Relaxed structures: P4/nmm TmOI(001) on Fd-3m Si(100)

1 cell of TmOI(001) on 1 of Si(100), with [010] along [011]; the film is strained by −0.3% and −0.3% in the plane and +0.5% along its normal. The learned potential PET-MAD placed the film on the substrate, for up to three pairs of terminations. DFT then relaxed up to 6 Å on each side of the interface, with the rest of the substrate held and the rest of the film rigid, and the same atoms of each slab alone.

The interface (2 H, 4 I, 4 O, 17 Si and 4 Tm atoms), relaxed in r2SCAN+rVV10:
31
Lattice="3.8403 0 0 0 3.8403 0 0 0 56" pbc="T T F"
H 1.923 1.659 7.319
H 1.915 3.691 8.469
Si 1.92 2.223 8.693
Si 3.839 1.895 9.984
Si 0 3.818 11.341
Si 1.92 0.002 12.697
Si 1.92 1.92 14.051
Si 0 1.92 15.409
Si 0 0 16.767
Si 1.92 0 18.124
Si 1.92 1.92 19.482
Si 0 1.92 20.84
Si 0 0 22.198
Si 1.92 0 23.555
Si 1.92 1.92 24.913
Si 3.836 1.92 26.294
Si 0.012 3.84 27.674
Si 1.929 3.839 29.055
Si 1.501 1.919 30.322
I 2.874 3.835 33.199
Tm 0.95 1.914 35.09
O 2.87 1.914 36.157
O 0.949 3.834 36.156
Tm 2.87 3.834 37.219
I 0.948 1.914 39.112
I 2.868 3.834 42.376
Tm 0.948 1.914 44.273
O 2.866 1.915 45.39
O 0.946 3.835 45.39
Tm 2.864 3.835 46.511
I 0.944 1.916 48.432

The strained slab of P4/nmm TmOI(001) alone (4 I, 4 O and 4 Tm atoms), relaxed in r2SCAN+rVV10:
12
Lattice="3.8403 0 0 0 3.8403 0 0 0 28.8" pbc="T T F"
I 2.86 3.831 6.86
Tm 0.94 1.912 8.756
O 2.86 1.912 9.819
O 0.94 3.832 9.819
Tm 2.86 3.832 10.882
I 0.939 1.912 12.779
I 2.859 3.833 16.043
Tm 0.938 1.913 17.941
O 2.857 1.913 19.058
O 0.936 3.833 19.058
Tm 2.854 3.833 20.178
I 0.934 1.914 22.099
